Tetragonal Mg3H2Cl4 from first principles

The formula and the starting structure were drawn at random, so another structure may well be more stable.

Structure relaxed by PBEsol in the program Quantum ESPRESSO. Also run on that structure: the hybrid HSE06@PBE (GPAW) and PBE (VASP). Relaxed separately: the machine-learned potential MACE-MPA-0.

The HSE06@PBE k-mesh misses a band edge, which was reached by a step of 0.25 eV along the PBEsol bands.

Property | Method and value
Band gap (eV) | PBEsol gives 3.70, HSE06@PBE gives 4.98, PBE gives 3.80
Formation energy (eV/atom) | PBEsol gives −1.213, MACE-MPA-0 gives −1.256
Volume per atom (Å³) | PBEsol gives 21.49, MACE-MPA-0 gives 22.35
Bulk modulus (GPa) | MACE-MPA-0 gives 25
Harmonic-mean electron mass (m_e) | PBE gives 0.649
Harmonic-mean hole mass (m_e) | PBE gives 0.92
Shear modulus (GPa) | MACE-MPA-0 gives 15

In PBEsol the gap is nearly direct; the valence edge is mainly H s and Cl p. Local-orbital revPBE+D3(BJ) in the program CP2K disagrees on the harmonic-mean electron mass, giving 0.382 m_e.

At 0 K, PBEsol in the program VASP finds no imaginary vibration at the zone centre.

data_Mg3H2Cl4
_symmetry_space_group_name_H-M 'I4/mmm'
_symmetry_Int_Tables_number 139
_cell_length_a 7.299
_cell_length_b 7.299
_cell_length_c 7.261
_cell_angle_alpha 90
_cell_angle_beta 90
_cell_angle_gamma 90
loop_
_atom_site_label
_atom_site_fract_x
_atom_site_fract_y
_atom_site_fract_z
H1 0 0.5 0.25
Mg1 0 0.5 0
Mg2 0 0 0.5
Cl1 0.2686 0.2686 0

Computing times, on virtual CPUs of a shared server
Method | k-points | One run
PBEsol (Quantum ESPRESSO) | 5×5×5 | 58 s on 4 CPUs
PBE (VASP) | 5×5×5 | not given
HSE06@PBE (GPAW) | 3×3×3 | not given
MACE-MPA-0 | n/a | under 1 s on 1 CPU
One run is the wall time to compute the 9-atom cell from scratch, at fixed geometry with those k-points, plus any analysis of its bands, orbitals and charges, which differs between methods.